Relaxed crystal structures

CuMg30AlO32 (P4/mmm), relaxed in r2SCAN:
{"group": "P4/mmm", "cell": {"a": 8.395, "c": 8.43}, "sites": [["Cu", "1a", 0, 0, 0], ["Mg", "1c", 0.5, 0.5, 0], ["Mg", "1d", 0.5, 0.5, 0.5], ["Mg", "2e", 0, 0.5, 0.5], ["Mg", "2f", 0, 0.5, 0], ["Mg", "4j", 0.2481, 0.2481, 0], ["Mg", "4k", 0.2501, 0.2501, 0.5], ["Mg", "8s", 0.2481, 0, 0.2468], ["Mg", "8t", 0.2496, 0.5, 0.2489], ["Al", "1b", 0, 0, 0.5], ["O", "2g", 0, 0, 0.2806], ["O", "2h", 0.5, 0.5, 0.2514], ["O", "4i", 0, 0.5, 0.2539], ["O", "4l", 0.2594, 0, 0], ["O", "4m", 0.2391, 0, 0.5], ["O", "4n", 0.251, 0.5, 0], ["O", "4o", 0.2485, 0.5, 0.5], ["O", "8r", 0.2494, 0.2494, 0.2504]]}

Cu8Zn7Mo12O48 (P1), relaxed in r2SCAN:
{"group": "P1", "cell": {"a": 5.073, "b": 10.563, "c": 17.684, "alpha": 89.81, "beta": 89.93, "gamma": 89.96}, "sites": [["Cu", "1a", 0, 0, 0], ["Cu", "1a", 0.0039, 0.8132, 0.497], ["Cu", "1a", 0.0313, 0.1642, 0.1449], ["Cu", "1a", 0.4731, 0.6643, 0.7823], ["Cu", "1a", 0.4975, 0.3158, 0.4288], ["Cu", "1a", 0.4996, 0.5028, 0.9304], ["Cu", "1a", 0.5272, 0.1506, 0.2841], ["Cu", "1a", 0.9722, 0.6516, 0.6447], ["Zn", "1a", 0.0044, 0.3453, -0.0103], ["Zn", "1a", 0.1517, 0.1569, 0.7133], ["Zn", "1a", 0.4954, 0.8415, 0.9447], ["Zn", "1a", 0.507, -0.0294, 0.4393], ["Zn", "1a", 0.6514, 0.1589, 0.7155], ["Zn", "1a", 0.8547, 0.6587, 0.2134], ["Zn", "1a", 1, 0.4743, 0.4834], ["Mo", "1a", 0.0163, 0.3688, 0.3008], ["Mo", "1a", 0.0216, 0.6635, 0.021], ["Mo", "1a", 0.0242, 0.9315, 0.3123], ["Mo", "1a", 0.4808, 0.4291, 0.6141], ["Mo", "1a", 0.4785, 0.1656, 0.9066], ["Mo", "1a", 0.4779, 0.8734, 0.626], ["Mo", "1a", 0.5252, 0.9434, 0.1282], ["Mo", "1a", 0.5292, 0.6515, 0.4062], ["Mo", "1a", 0.5202, 0.3859, 0.1173], ["Mo", "1a", 0.9784, 0.8867, 0.8145], ["Mo", "1a", 0.9799, 0.151, 0.5223], ["Mo", "1a", 0.9804, 0.4424, 0.802], ["O", "1a", 0.0947, 0.7936, 0.2634], ["O", "1a", 0.0784, 0.5132, 0.2572], ["O", "1a", 0.0898, 0.6588, 0.117], ["O", "1a", 0.1913, 0.7902, 0.7619], ["O", "1a", 0.1711, 0.9309, 0.8943], ["O", "1a", 0.1734, 0.2853, 0.4974], ["O", "1a", 0.1766, 0.4114, 0.8841], ["O", "1a", 0.1977, 0.5159, 0.5822], ["O", "1a", 0.1892, 0.02, 0.5075], ["O", "1a", 0.1903, 0.5348, 0.7442], ["O", "1a", 0.1924, 0.7856, 0.598], ["O", "1a", 0.2014, 0.1759, 0.9692], ["O", "1a", 0.3061, 0.6749, 0.9587], ["O", "1a", 0.3024, 0.0351, 0.1846], ["O", "1a", 0.3099, 0.2831, 0.3302], ["O", "1a", 0.3198, 0.5182, 0.4196], ["O", "1a", 0.2937, 0.2939, 0.1708], ["O", "1a", 0.3139, 0.0196, 0.3441], ["O", "1a", 0.3345, 0.9112, 0.0443], ["O", "1a", 0.3367, 0.7884, 0.4305], ["O", "1a", 0.3307, 0.4305, 0.0353], ["O", "1a", 0.3985, 0.1614, 0.8075], ["O", "1a", 0.4019, 0.2878, 0.6669], ["O", "1a", 0.4051, 0.0219, 0.6727], ["O", "1a", 0.6213, 0.8024, 0.1708], ["O", "1a", 0.6175, 0.5208, 0.1648], ["O", "1a", 0.6379, 0.656, 0.3136], ["O", "1a", 0.6952, 0.5249, 0.6663], ["O", "1a", 0.6739, 0.3837, 0.5346], ["O", "1a", 0.6705, 0.031, 0.931], ["O", "1a", 0.6752, 0.905, 0.5443], ["O", "1a", 0.6933, 0.8006, 0.8453], ["O", "1a", 0.6881, 0.2963, 0.9211], ["O", "1a", 0.6864, 0.7797, 0.6834], ["O", "1a", 0.6948, 0.5308, 0.8293], ["O", "1a", 0.7033, 0.1403, 0.4599], ["O", "1a", 0.7999, 0.6393, 0.4729], ["O", "1a", 0.7965, 0.2757, 0.245], ["O", "1a", 0.8088, 0.0346, 0.098], ["O", "1a", 0.8216, 0.7986, 0.0048], ["O", "1a", 0.7985, 0.0242, 0.26], ["O", "1a", 0.8034, 0.2957, 0.084], ["O", "1a", 0.8309, 0.3997, 0.3858], ["O", "1a", 0.8302, 0.528, -0.0057], ["O", "1a", 0.8393, 0.8885, 0.3954], ["O", "1a", 0.8993, 0.1548, 0.6213], ["O", "1a", 0.9014, 0.0282, 0.7617], ["O", "1a", 0.9054, 0.2937, 0.7561]]}

Na3CuO2 (P42/mnm), relaxed in r2SCAN:
{"group": "P4_2/mnm", "cell": {"a": 9.375, "c": 4.555}, "sites": [["Na", "4f", 0.1464, 0.1464, 0], ["Na", "8i", 0.1532, 0.4775, 0], ["Cu", "4g", 0.1718, 0.8282, 0], ["O", "8i", 0.0339, 0.6968, 0]]}

Na3CuO2 (Ibam), relaxed in r2SCAN:
{"group": "Ibam", "cell": {"a": 5.251, "b": 10.404, "c": 5.902}, "sites": [["Na", "4b", 0.5, 0, 0.25], ["Na", "8g", 0, 0.2382, 0.25], ["Cu", "4c", 0, 0, 0], ["O", "8j", 0.2518, 0.1257, 0]]}

Li6Cu8ZnMo12O48 (P1), relaxed in r2SCAN:
{"group": "P1", "cell": {"a": 4.954, "b": 10.533, "c": 17.554, "alpha": 90.12, "beta": 90.3, "gamma": 89.26}, "sites": [["Cu", "1a", 0, 0, 0], ["Cu", "1a", -0.0037, 0.8573, 0.5004], ["Cu", "1a", 0.0297, 0.1771, 0.1524], ["Cu", "1a", 0.4634, 0.6842, 0.7987], ["Cu", "1a", 0.4966, 0.3554, 0.4542], ["Cu", "1a", 0.4854, 0.4986, 0.9525], ["Cu", "1a", 0.5317, 0.1737, 0.3059], ["Cu", "1a", 0.9573, 0.6773, 0.646], ["Li", "1a", -0.015, 0.3513, 1.0054], ["Li", "1a", 0.1439, 0.1811, 0.7272], ["Li", "1a", 0.4873, 0.8389, 0.9505], ["Li", "1a", 0.5019, 1.0099, 0.4528], ["Li", "1a", 0.6456, 0.1811, 0.7263], ["Zn", "1a", 0.8486, 0.6753, 0.228], ["Li", "1a", -0.0033, 0.5068, 0.5018], ["Mo", "1a", 0.0162, 0.3907, 0.323], ["Mo", "1a", 0.0097, 0.6674, 0.0342], ["Mo", "1a", 0.0177, 0.9548, 0.3234], ["Mo", "1a", 0.4815, 0.4566, 0.6323], ["Mo", "1a", 0.4779, 0.1866, 0.919], ["Mo", "1a", 0.4677, 0.9001, 0.629], ["Mo", "1a", 0.5261, 0.9567, 0.1292], ["Mo", "1a", 0.5122, 0.6809, 0.4194], ["Mo", "1a", 0.5021, 0.3931, 0.1419], ["Mo", "1a", 0.9679, 0.9024, 0.8206], ["Mo", "1a", 0.9886, 0.1824, 0.5374], ["Mo", "1a", 0.9881, 0.4643, 0.816], ["O", "1a", 0.0944, 0.8186, 0.2723], ["O", "1a", 0.0818, 0.5295, 0.2751], ["O", "1a", 0.0806, 0.6716, 0.1315], ["O", "1a", 0.1888, 0.8051, 0.7645], ["O", "1a", 0.1598, 0.9366, 0.9043], ["O", "1a", 0.1876, 0.3201, 0.5163], ["O", "1a", 0.1725, 0.4285, 0.9009], ["O", "1a", 0.1988, 0.5536, 0.6025], ["O", "1a", 0.2003, 0.048, 0.5248], ["O", "1a", 0.2275, 0.5522, 0.7615], ["O", "1a", 0.1647, 0.8116, 0.5984], ["O", "1a", 0.2002, 0.1848, 0.9823], ["O", "1a", 0.3021, 0.6635, 0.9714], ["O", "1a", 0.3057, 0.0546, 0.1838], ["O", "1a", 0.321, 0.3043, 0.358], ["O", "1a", 0.3033, 0.5487, 0.4312], ["O", "1a", 0.2694, 0.3018, 0.1994], ["O", "1a", 0.3081, 0.0468, 0.3492], ["O", "1a", 0.322, 0.9201, 0.0489], ["O", "1a", 0.3065, 0.8205, 0.4378], ["O", "1a", 0.3035, 0.4337, 0.0626], ["O", "1a", 0.3847, 0.1796, 0.8234], ["O", "1a", 0.3944, 0.3205, 0.6811], ["O", "1a", 0.4008, 0.0355, 0.6815], ["O", "1a", 0.6112, 0.82, 0.1777], ["O", "1a", 0.6079, 0.5308, 0.1862], ["O", "1a", 0.64, 0.6828, 0.327], ["O", "1a", 0.7268, 0.5453, 0.6853], ["O", "1a", 0.6676, 0.413, 0.5494], ["O", "1a", 0.6906, 0.0524, 0.9401], ["O", "1a", 0.6817, 0.9346, 0.5519], ["O", "1a", 0.6699, 0.8172, 0.8463], ["O", "1a", 0.6621, 0.3293, 0.9362], ["O", "1a", 0.6811, 0.7961, 0.6831], ["O", "1a", 0.7026, 0.5608, 0.8446], ["O", "1a", 0.7205, 0.1728, 0.4697], ["O", "1a", 0.7723, 0.6729, 0.4898], ["O", "1a", 0.7853, 0.2964, 0.2695], ["O", "1a", 0.8292, 0.0435, 0.0987], ["O", "1a", 0.8162, 0.8036, 0.0134], ["O", "1a", 0.7896, 0.0481, 0.2666], ["O", "1a", 0.7836, 0.2982, 0.1079], ["O", "1a", 0.8153, 0.4282, 0.4029], ["O", "1a", 0.798, 0.5358, 1.0146], ["O", "1a", 0.8263, 0.9164, 0.4058], ["O", "1a", 0.8862, 0.1846, 0.6324], ["O", "1a", 0.8936, 0.0411, 0.7718], ["O", "1a", 0.8995, 0.3227, 0.7731]]}
